Relaxed crystal structures

Al2VTe4 (P-3m1), relaxed in r2SCAN+rVV10:
{"group": "P-3m1", "cell": {"a": 4.169, "c": 13.921}, "sites": [["Al", "2d", "1/3", "2/3", 0.2855], ["V", "1a", 0, 0, 0], ["Te", "2d", "1/3", "2/3", 0.1034], ["Te", "2d", "1/3", "2/3", 0.6285]]}

InV4Te8 (F-43m), relaxed in r2SCAN+rVV10:
{"group": "F-43m", "cell": {"a": 11.246}, "sites": [["In", "4a", 0, 0, 0], ["V", "16e", 0.3916, 0.3916, 0.3916], ["Te", "16e", 0.1408, 0.1408, 0.1408], ["Te", "16e", 0.6284, 0.6284, 0.6284]]}

InV4Te8 (C2/m), relaxed in r2SCAN+rVV10:
{"group": "C2/m", "cell": {"a": 13.125, "b": 7.844, "c": 9.628, "beta": 134.95}, "sites": [["In", "2a", 0, 0, 0], ["V", "4h", 0, 0.2095, 0.5], ["V", "4i", 0.2373, 0, 0.5287], ["Te", "4i", 0.3187, 0, 0.3193], ["Te", "4i", 0.7816, 0, 0.2162], ["Te", "8j", 0.0493, 0.2528, 0.2698]]}

KV5Te8 (C2/m), relaxed in r2SCAN+rVV10:
{"group": "C2/m", "cell": {"a": 19.941, "b": 3.936, "c": 9.685, "beta": 103.83}, "sites": [["K", "2a", 0, 0, 0], ["V", "2d", 0, 0.5, 0.5], ["V", "4i", 0.1516, 0, 0.4968], ["V", "4i", 0.2052, 0, 0.8322], ["Te", "4i", 0.0693, 0, 0.6769], ["Te", "4i", 0.2595, 0, 0.3479], ["Te", "4i", 0.3352, 0, 0.0057], ["Te", "4i", 0.4123, 0, 0.6798]]}

Cr2VTe4 (C2/m), relaxed in r2SCAN+rVV10:
{"group": "C2/m", "cell": {"a": 14.127, "b": 3.984, "c": 6.935, "beta": 118.36}, "sites": [["Cr", "4i", 0.26, 0, 0.2757], ["V", "2a", 0, 0, 0], ["Te", "4i", 0.1223, 0, 0.4527], ["Te", "4i", 0.3683, 0, 0.0294]]}
